Relaxed crystal structures

SrFeIrO6 (P312), relaxed in r2SCAN:
{"group": "P312", "cell": {"a": 5.081, "c": 5.283}, "sites": [["Sr", "1a", 0, 0, 0], ["Fe", "1d", "1/3", "2/3", 0.5], ["Ir", "1f", "2/3", "1/3", 0.5], ["O", "6l", 0.3767, -0.0134, 0.6966]]}

SrGaIrO6 (P312), relaxed in r2SCAN:
{"group": "P312", "cell": {"a": 5.145, "c": 5.359}, "sites": [["Sr", "1a", 0, 0, 0], ["Ga", "1d", "1/3", "2/3", 0.5], ["Ir", "1f", "2/3", "1/3", 0.5], ["O", "6l", 0.3834, 0.0111, 0.6989]]}

Ca2CoIrO6 (P21/c), relaxed in r2SCAN:
{"group": "P2_1/c", "cell": {"a": 5.364, "b": 5.575, "c": 9.246, "beta": 125.6}, "sites": [["Ca", "4e", 0.2378, 0.0586, 0.7504], ["Co", "2a", 0, 0, 0], ["Ir", "2d", 0.5, 0, 0.5], ["O", "4e", 0.1622, 0.1923, 0.4563], ["O", "4e", 0.2619, 0.7058, 0.4547], ["O", "4e", 0.3345, 0.0244, 0.2483]]}

SrFeIrO6 (C2), relaxed in r2SCAN:
{"group": "C2", "cell": {"a": 5.206, "b": 8.635, "c": 5.432, "beta": 92.09}, "sites": [["Sr", "2a", 0, 0, 0], ["Fe", "2b", 0, 0.6759, 0.5], ["Ir", "2b", 0, 0.3391, 0.5], ["O", "4c", 0.1242, 0.5183, 0.6988], ["O", "4c", 0.1731, 0.2006, 0.7153], ["O", "4c", 0.1883, 0.827, 0.6793]]}

SrFeIrO6 (P312), relaxed in HSE06:
{"group": "P312", "cell": {"a": 5.063, "c": 5.317}, "sites": [["Sr", "1a", 0, 0, 0], ["Fe", "1d", "1/3", "2/3", 0.5], ["Ir", "1f", "2/3", "1/3", 0.5], ["O", "6l", 0.3758, -0.0137, 0.6948]]}
